Relaxed point defects in SnNa2SSe2 (C2/m)

Each is one defect in a periodic cell, named by the atoms that it adds and removes. Nearby atoms may have rearranged, and its site needn't be the most stable one. Unless it was free, the lattice is the bulk crystal's, which may come from another functional.

Na in place of one S atom (Na17S7Se16Sn8, charge +2, atomic moments summing to 0.6 μB), loosely relaxed in r2SCAN:
48
Lattice="-5.7499 -5.9451 6.8057 -5.7499 5.9451 6.8057 -8.0583 -5.9451 -6.831" pbc="T T T"
Na -9.402 -5.944 -3.31
Na -5.658 -3.907 -3.001
Se -11.61 -2.248 -1.671
Se -8.178 -3.813 -1.557
S -11.398 -6.007 -1.437
Se -4.62 -2.039 -1.382
Sn -10.366 -7.896 -0.038
Na -6.945 -5.977 -0.004
Na -13.856 -5.915 0.042
Sn -10.396 -4.044 -0.023
Sn -6.885 -1.936 0.037
Na -3.408 -0.002 0.152
Na -11.808 0.682 1.083
S -9.416 -5.997 1.428
Se -12.575 -8.343 1.506
Se -9.204 -2.086 1.467
S -6.043 -0.002 1.523
Se -12.508 -3.84 1.606
Se -5.718 -3.81 1.591
Na -14.898 -7.789 3.337
Na -11.404 -5.998 3.309
Na -14.9 -4.192 3.345
Na -8.139 -4.124 3.341
Na -8.171 0.104 3.333
Na -4.613 -1.831 3.395
Na -4.707 1.724 3.412
Na -11.4 -2.003 3.587
Se -7.175 -1.918 5.122
S -13.348 -5.968 5.188
Se -13.939 -2.222 5.232
S -6.758 -5.834 5.304
Se -17.432 -3.918 5.267
S -10.203 0.042 5.34
Se -7.069 2.186 5.298
Se -10.387 -3.837 5.369
Na -15.687 -6.186 6.195
Sn -6.044 -3.727 6.424
Sn -12.634 -4.057 6.801
Sn -9.33 -1.88 6.846
Sn -5.79 3.912 6.798
Sn -9.243 1.96 6.899
Se -14.958 -3.908 8.269
Se -7.87 -3.772 8.318
S -8.34 -0.023 8.303
Se -11.466 -2.193 8.401
Se -7.959 3.765 8.498
Na -13.857 -1.805 10.175
Na -10.431 -0.055 10.219

Na in place of one Se atom (Na17S8Se15Sn8, charge +1), loosely relaxed in r2SCAN:
48
Lattice="-5.7499 -5.9451 6.8057 -5.7499 5.9451 6.8057 -8.0583 -5.9451 -6.831" pbc="T T T"
Na -9.191 -5.992 -3.39
Se -4.809 -2.219 -1.834
Se -8.165 -3.694 -1.74
Se -11.737 -9.837 -1.645
S -11.29 -5.827 -1.563
Se -11.741 -2.142 -1.527
Sn -6.905 -1.898 -0.158
Sn -10.337 -4.004 -0.07
Sn -13.841 -2.024 0.032
Sn -10.507 -7.792 0.225
Se -5.626 -3.738 1.405
Se -9.1 -2.079 1.403
S -5.898 -0.055 1.35
S -12.874 0.054 1.437
S -9.271 -5.738 1.476
Se -2.224 -2.116 1.513
Se -12.558 -3.869 1.552
Na -12.922 -8.562 2.482
Na -8.06 -4.017 3.292
Na -7.944 -0.078 3.345
Na -14.941 -4.046 3.387
Na -11.533 -1.92 3.406
Na -4.566 -1.795 3.387
Na -11.114 1.307 3.414
Na -4.573 1.757 3.394
Na -11.231 -5.687 3.468
Na -15.406 -7.374 3.701
S -6.854 -6.099 5.245
S -13.519 -5.894 5.186
Se -6.954 -2.135 5.241
Se -7.052 2.173 5.228
Se -10.392 -3.749 5.32
Se -14.067 -2.161 5.403
S -10.073 -0.082 5.358
Sn -5.862 -4.273 6.449
Na -9.258 -6.011 6.719
Na -5.732 0.085 6.664
Sn -9.208 1.921 6.731
Na -16.106 -5.856 6.782
Sn -12.649 -4.006 6.825
Na -12.648 -0.004 6.766
Sn -9.132 -1.912 6.863
S -8.216 0.048 8.278
Se -7.563 -3.605 8.384
Se -11.303 -2.183 8.398
Se -14.716 -3.929 8.453
Na -13.81 -1.792 10.074
Na -10.462 0.059 10.115

Na in place of one Se atom (Na17S8Se15Sn8, charge +3), loosely relaxed in r2SCAN:
48
Lattice="-5.7499 -5.9451 6.8057 -5.7499 5.9451 6.8057 -8.0583 -5.9451 -6.831" pbc="T T T"
Na -9.26 -5.942 -3.514
Se -4.907 -2.23 -1.864
Se -8.234 -3.758 -1.651
Se -11.737 -2.154 -1.561
S -11.29 -5.946 -1.533
Se -11.68 -9.572 -1.384
Sn -10.005 -7.766 -0.317
Sn -10.412 -3.972 -0.078
Sn -6.931 -1.916 -0.138
Na -3.537 -0.119 -0.101
S -9.603 -6.006 1.415
Se -5.616 -3.737 1.433
S -6.001 -0.027 1.409
S -12.882 0.068 1.418
Se -12.586 -3.88 1.514
Se -9.08 -2.196 1.469
Se -2.246 -2.103 1.5
Na -12.1 -8.438 2.269
Na -14.985 -4.078 3.347
Na -11.311 -1.987 3.292
Na -8.048 -0.005 3.339
Na -8.016 -4.094 3.368
Na -4.658 -1.782 3.38
Na -4.606 1.76 3.372
Na -11.397 -5.609 3.604
Na -15.246 -7.491 3.657
Na -11.649 1.127 3.789
Se -13.689 -2.102 5.082
S -6.746 -6.016 5.231
Se -7.092 2.197 5.201
S -13.618 -5.859 5.287
Se -6.982 -2.147 5.3
Se -10.327 -3.783 5.356
S -10.029 -0.093 5.373
Sn -5.945 -4.214 6.604
Na -5.827 0.107 6.654
Na -16.125 -5.923 6.805
Sn -12.577 -4.022 6.808
Sn -9.188 1.885 6.769
Sn -5.799 3.944 6.84
Sn -9.146 -1.906 6.91
Na -12.609 0.007 6.855
Se -14.9 -3.682 8.265
S -8.229 0.052 8.327
Se -11.366 -2.184 8.392
Se -7.652 -3.591 8.472
Na -13.867 -1.775 10.143
Na -10.39 0.059 10.145

Na in place of one Se atom (Na17S8Se15Sn8, charge -1), loosely relaxed in r2SCAN:
48
Lattice="-5.7499 -5.9451 6.8057 -5.7499 5.9451 6.8057 -8.0583 -5.9451 -6.831" pbc="T T T"
Na -9.213 -6.023 -3.396
Se -8.146 -3.705 -1.714
Se -4.74 -2.177 -1.721
S -11.32 -5.814 -1.623
Se -11.724 -2.121 -1.461
Sn -10.365 -4.042 -0.055
Sn -6.884 -1.889 -0.112
Sn -10.516 -7.927 0.004
Na -6.92 -5.908 -0.05
Sn -13.795 -1.839 0.112
Se -5.616 -3.728 1.446
Se -9.092 -2.11 1.417
S -5.883 -0.021 1.373
S -9.333 -5.8 1.461
Se -12.573 -3.944 1.517
Se -2.203 -2.086 1.537
S -12.735 -0.129 1.715
Na -13.369 -9.251 2.317
Na -8.073 -4.093 3.297
Na -14.832 -4.036 3.331
Na -7.955 -0.003 3.34
Na -11.315 -5.786 3.448
Na -11.548 -1.956 3.399
Na -4.564 -1.765 3.386
Na -4.629 1.882 3.393
Na -11.048 1.383 3.484
Na -15.412 -7.379 3.69
Se -17.213 -3.964 4.805
Se -7.079 -2.068 5.045
S -13.531 -5.907 5.241
S -6.705 -5.94 5.321
Se -10.425 -3.765 5.302
Se -13.961 -2.133 5.336
Se -7.022 2.245 5.271
S -10.069 -0.059 5.41
Sn -5.561 -3.91 6.337
Na -5.764 0.041 6.599
Na -16.153 -5.844 6.803
Na -9.113 -5.84 6.836
Sn -12.652 -3.981 6.823
Sn -9.164 1.926 6.773
Sn -9.12 -1.956 6.901
Se -11.424 -2.086 8.343
S -8.175 0.039 8.269
Se -14.732 -3.921 8.444
Se -8.037 -3.633 8.597
Na -13.788 -1.763 10.134
Na -10.444 -0.001 10.102

Na in place of one Se atom (Na17S8Se15Sn8, charge +2, atomic moments summing to 0.6 μB), loosely relaxed in r2SCAN:
48
Lattice="-5.7499 -5.9451 6.8057 -5.7499 5.9451 6.8057 -8.0583 -5.9451 -6.831" pbc="T T T"
Na -9.197 -5.971 -3.428
Se -4.854 -2.229 -1.842
Se -8.197 -3.716 -1.69
Se -11.707 -9.739 -1.551
S -11.294 -5.877 -1.534
Se -11.759 -2.154 -1.529
Sn -10.366 -3.985 -0.062
Sn -6.922 -1.908 -0.14
Na -3.519 -0.092 -0.09
Sn -10.24 -7.783 -0.024
Se -5.629 -3.74 1.423
Se -9.105 -2.114 1.444
S -5.939 -0.041 1.373
S -12.873 0.071 1.432
S -9.352 -5.821 1.461
Se -12.565 -3.871 1.541
Se -2.243 -2.104 1.517
Na -12.934 -8.609 2.556
Na -8.038 -4.05 3.316
Na -14.957 -4.063 3.351
Na -11.464 -1.947 3.386
Na -4.604 -1.788 3.382
Na -7.962 -0.067 3.352
Na -11.108 1.27 3.413
Na -4.584 1.761 3.381
Na -11.282 -5.678 3.512
Na -15.413 -7.38 3.704
S -6.813 -6.064 5.248
S -13.555 -5.89 5.221
Se -13.889 -2.151 5.243
Se -7.071 2.182 5.217
Se -10.347 -3.772 5.332
Se -6.963 -2.136 5.266
S -10.062 -0.083 5.361
Sn -5.884 -4.244 6.507
Na -5.777 0.103 6.665
Sn -9.214 1.919 6.735
Na -16.116 -5.892 6.789
Sn -12.597 -4.017 6.799
Na -12.623 0.006 6.765
Sn -9.13 -1.901 6.877
Sn -5.805 3.927 6.865
S -8.233 0.062 8.295
Se -14.77 -3.827 8.372
Se -7.583 -3.588 8.428
Se -11.318 -2.187 8.378
Na -13.816 -1.784 10.113
Na -10.453 0.064 10.12

Na in place of one Sn atom (Na17S8Se16Sn7, charge -3), relaxed in r2SCAN:
48
Lattice="-5.7499 -5.9451 6.8057 -5.7499 5.9451 6.8057 -8.0583 -5.9451 -6.831" pbc="T T T"
Na -9.206 -5.902 -3.509
Na -5.797 -4.177 -3.484
S -11.256 -5.93 -1.55
Se -8.173 -3.743 -1.597
Se -11.614 -2.157 -1.569
Se -4.701 -2.157 -1.547
Sn -10.429 -7.918 -0.056
Na -13.808 -9.989 -0.021
Na -6.906 -5.888 -0.02
Sn -10.375 -4.037 -0.02
Sn -6.902 -1.91 -0.021
S -9.34 -5.911 1.41
Se -12.579 -3.894 1.478
Se -9.1 -2.163 1.514
S -5.971 -0.003 1.46
Se -12.42 -7.989 1.622
Se -5.648 -3.752 1.557
S -12.809 -0.186 1.583
Na -14.935 -7.749 3.277
Na -11.457 -5.946 3.348
Na -11.553 -1.87 3.345
Na -14.948 -4.099 3.415
Na -8.101 -0.003 3.428
Na -4.61 1.853 3.367
Na -8.005 -4.172 3.458
Na -4.633 -1.802 3.479
Se -17.21 -3.761 5.12
S -6.754 -6.127 5.196
Se -10.491 -3.807 5.228
Se -7.136 -2.046 5.16
S -13.591 -5.94 5.316
Se -13.871 -2.098 5.271
Se -6.99 2.056 5.291
S -10.216 0.037 5.366
Na -16.208 -5.896 6.793
Na -9.105 -5.901 6.788
Sn -12.653 -3.99 6.792
Sn -9.135 -1.98 6.824
Na -5.759 -0.13 6.805
Sn -9.19 1.909 6.797
Sn -5.749 4.113 6.801
Se -14.825 -3.806 8.341
Se -11.438 -2.099 8.313
S -8.312 0.009 8.322
Se -7.935 3.779 8.349
Se -8.111 -3.769 8.454
Na -13.752 -1.866 10.229
Na -10.359 0.049 10.288

Sn in place of one S atom (Na16S7Se16Sn9, charge -2), loosely relaxed in r2SCAN:
48
Lattice="-5.7499 -5.9451 6.8057 -5.7499 5.9451 6.8057 -8.0583 -5.9451 -6.831" pbc="T T T"
Na -5.608 -4.107 -3.219
Na -9.504 -5.955 -3.112
Se -11.489 -2.228 -1.79
Se -8.15 -3.81 -1.552
Se -4.687 -2.094 -1.5
S -11.457 -5.943 -1.363
Sn -10.394 -7.897 -0.001
Sn -10.394 -3.996 0.004
Sn -6.895 -1.924 -0.009
Na -13.841 -5.936 0.127
S -9.374 -5.945 1.412
Se -9.135 -2.061 1.487
S -5.985 -0.008 1.498
Se -12.449 -8.139 1.61
Se -5.775 -3.783 1.592
Se -12.456 -3.742 1.605
Se -2.145 -2.019 1.583
Sn -13.143 0.033 1.594
Na -14.882 -7.805 3.302
Na -11.474 -5.942 3.333
Na -14.87 -4.073 3.306
Na -8.14 -4.091 3.345
Na -4.603 -1.784 3.315
Na -4.605 1.774 3.308
Na -8.068 0.001 3.407
Na -11.364 -1.815 3.581
S -6.842 -5.939 4.934
Se -17.225 -3.735 5.011
Se -6.951 -2.099 5.236
Se -6.977 2.122 5.247
S -13.545 -5.946 5.281
Se -10.452 -3.856 5.286
Se -13.896 -2.13 5.265
S -10.056 0.007 5.45
Sn -5.745 -4.052 6.449
Na -16.03 -5.954 6.524
Sn -5.748 4.069 6.469
Na -9.122 -5.944 6.769
Sn -12.64 -4.027 6.803
Na -12.621 -0.004 6.816
Sn -9.176 -1.987 6.979
Sn -9.17 1.988 6.973
Se -14.899 -3.898 8.278
Se -7.863 -3.944 8.396
Se -11.556 -2.176 8.416
S -8.229 0.025 8.418
Na -13.901 -1.847 10.14
Na -10.369 -0.002 10.144

Sn in place of one Se atom (Na16S8Se15Sn9, charge -2), relaxed in r2SCAN:
48
Lattice="-5.7499 -5.9451 6.8057 -5.7499 5.9451 6.8057 -8.0583 -5.9451 -6.831" pbc="T T T"
Na -9.258 -5.86 -3.568
Na -5.902 -4.539 -3.141
S -11.442 -5.787 -1.754
Se -8.212 -3.877 -1.558
Se -4.757 -2.183 -1.598
Se -11.66 -2.173 -1.521
Sn -10.446 -7.916 -0.913
Sn -13.739 -9.892 0.029
Na -6.995 -6.016 0.046
Sn -10.382 -4.021 0.002
Sn -13.825 -1.912 0.044
Sn -6.926 -1.904 -0.046
Na -3.462 0.027 0.031
Se -12.596 -3.995 1.494
Se -5.736 -3.867 1.488
Se -9.105 -2.158 1.511
S -5.954 -0.154 1.536
S -12.779 -0.227 1.589
S -9.479 -5.859 1.695
Sn -11.195 -7.902 1.754
Na -14.841 -4.174 3.318
Na -11.427 -1.962 3.313
Na -4.761 -1.86 3.302
Na -4.687 1.858 3.291
Na -8.068 -0.009 3.43
Na -15.08 -7.773 3.469
Na -8.048 -4.079 3.487
Na -11.505 -5.613 3.726
Se -17.277 -3.95 4.735
Se -13.856 -1.939 4.953
S -13.721 -6.131 5.217
Se -7.027 -2.043 5.219
Se -10.325 -3.726 5.288
Se -7.042 2.219 5.256
S -6.649 -5.905 5.424
S -10.13 -0.027 5.396
Na -5.815 0.034 6.655
Na -16.146 -5.877 6.776
Sn -9.237 1.924 6.822
Sn -12.704 -3.985 6.871
Sn -9.171 -1.921 6.873
S -8.183 0.031 8.284
Se -7.973 3.795 8.362
Se -8.029 -3.754 8.453
Se -11.359 -1.984 8.453
Se -15.208 -3.883 8.742
Na -13.741 -1.778 10.182
Na -10.385 -0.06 10.173

Sn in place of one Na atom (Na15S8Se16Sn9, charge +3), loosely relaxed in r2SCAN:
48
Lattice="-5.7499 -5.9451 6.8057 -5.7499 5.9451 6.8057 -8.0583 -5.9451 -6.831" pbc="T T T"
Na -5.715 -4.074 -3.452
Sn -9.211 -5.942 -3.426
Se -8.265 -3.983 -1.8
S -11.313 -5.935 -1.745
Se -11.644 -9.765 -1.547
Se -11.635 -2.111 -1.536
Se -4.726 -2.141 -1.529
Sn -10.373 -7.874 -0.125
Sn -10.377 -4.009 -0.12
Na -6.962 -5.941 -0.05
Na -3.394 -0.003 0.028
Sn -13.789 -9.949 0.068
Sn -13.789 -1.927 0.066
Sn -6.78 -1.81 0.066
S -9.498 -5.943 1.319
Se -8.998 -2.232 1.408
Se -12.515 -8.061 1.494
Se -12.531 -3.828 1.489
Se -5.626 -3.807 1.501
S -5.903 -0.005 1.578
S -12.861 0.001 1.696
Se -2.086 -1.944 1.775
Na -11.504 -5.941 3.35
Na -11.465 -1.872 3.35
Na -14.959 -7.713 3.371
Na -14.957 -4.173 3.381
Na -8.05 -4.173 3.394
Na -4.633 -1.866 3.418
Na -8.052 0.003 3.388
Na -4.642 1.876 3.435
Se -14.006 -1.947 5.016
S -10.2 -0.002 5.205
S -13.523 -5.94 5.327
Se -10.481 -3.807 5.277
Se -7.097 -2.224 5.367
Se -7.106 2.237 5.369
S -6.612 -5.935 5.457
Sn -9.321 -1.82 6.711
Sn -9.325 1.807 6.704
Na -16.024 -5.944 6.764
Na -5.834 0.001 6.824
Sn -12.524 -4.139 6.883
Se -14.753 -3.715 8.206
Se -11.375 -2.138 8.31
S -8.336 -0.003 8.258
Se -7.847 -3.983 8.56
Na -13.807 -1.768 10.185
Na -10.347 0.002 10.242

Sn in place of one Na atom (Na15S8Se16Sn9, charge +1), relaxed in r2SCAN:
48
Lattice="-5.7499 -5.9451 6.8057 -5.7499 5.9451 6.8057 -8.0583 -5.9451 -6.831" pbc="T T T"
Sn -9.208 -5.949 -3.428
Na -5.713 -4.13 -3.421
Se -8.189 -3.819 -1.663
Se -11.638 -9.731 -1.578
Se -11.625 -2.146 -1.563
S -11.361 -5.933 -1.524
Se -4.698 -2.148 -1.55
Sn -13.794 -9.947 -0.001
Sn -10.371 -7.883 -0.049
Na -6.916 -5.942 -0.043
Sn -10.365 -3.997 -0.04
Sn -13.797 -1.936 -0.015
Sn -6.879 -1.898 -0.021
Na -3.438 -0.004 0.011
S -9.442 -5.946 1.389
Se -12.526 -8.098 1.531
Se -12.541 -3.792 1.515
Se -5.66 -3.799 1.524
Se -9.066 -2.18 1.5
S -12.804 -0.007 1.477
S -5.967 -0.002 1.476
Na -14.962 -7.707 3.364
Na -11.493 -5.94 3.374
Na -14.955 -4.176 3.383
Na -8.051 -4.162 3.397
Na -11.459 -1.818 3.376
Na -4.645 -1.81 3.387
Na -8.05 0.007 3.39
Na -4.64 1.824 3.406
Se -10.451 -3.798 5.248
Se -13.934 -2.108 5.151
S -13.579 -5.938 5.298
Se -7.031 -2.184 5.293
S -10.138 0.002 5.304
Se -7.036 2.187 5.285
S -6.665 -5.935 5.383
Na -16.063 -5.941 6.757
Sn -12.617 -4.049 6.795
Sn -9.232 -1.9 6.793
Na -5.79 -0.004 6.828
Sn -9.23 1.897 6.793
Se -14.822 -3.759 8.288
Se -11.406 -2.143 8.34
S -8.277 0.001 8.285
Se -7.925 -3.827 8.426
Se -7.914 3.829 8.441
Na -13.807 -1.781 10.192
Na -10.353 0.004 10.214

Sn in place of one Na atom (Na15S8Se16Sn9, charge +4, atomic moments summing to 0.6 μB), relaxed in r2SCAN:
48
Lattice="-5.7499 -5.9451 6.8057 -5.7499 5.9451 6.8057 -8.0583 -5.9451 -6.831" pbc="T T T"
Na -5.694 -4.065 -3.462
Sn -9.208 -5.939 -3.428
Se -8.274 -3.992 -1.842
S -11.318 -5.937 -1.747
Se -11.63 -9.773 -1.549
Se -11.618 -2.107 -1.54
Se -4.718 -2.132 -1.515
Sn -10.395 -7.872 -0.13
Na -6.954 -5.943 -0.053
Sn -10.397 -4.026 -0.129
Na -3.401 0 0.028
Sn -13.77 -9.956 0.076
Sn -13.766 -1.912 0.077
Sn -6.768 -1.792 0.089
S -9.49 -5.948 1.288
Se -9.003 -2.25 1.395
Se -12.531 -8.058 1.497
Se -12.545 -3.833 1.489
Se -5.633 -3.809 1.487
S -5.894 -0.003 1.599
S -12.849 0.001 1.696
Se -2.079 -1.945 1.819
Na -11.488 -5.946 3.346
Na -11.448 -1.879 3.341
Na -14.955 -7.655 3.376
Na -14.96 -4.234 3.378
Na -8.048 -4.181 3.395
Na -4.659 -1.874 3.439
Na -8.052 0.002 3.388
Na -4.662 1.884 3.441
Se -14.019 -1.953 4.97
S -10.209 0.002 5.181
S -13.509 -5.941 5.336
Se -10.475 -3.811 5.286
Se -7.104 -2.238 5.382
Se -7.103 2.257 5.383
S -6.617 -5.935 5.489
Sn -9.338 -1.796 6.688
Sn -9.337 1.793 6.687
Na -16.012 -5.939 6.778
Na -5.844 -0.001 6.81
Sn -12.514 -4.151 6.9
Se -14.751 -3.7 8.199
S -8.347 -0.001 8.248
Se -11.381 -2.132 8.296
Se -7.839 -3.984 8.61
Na -13.804 -1.753 10.184
Na -10.365 0 10.24
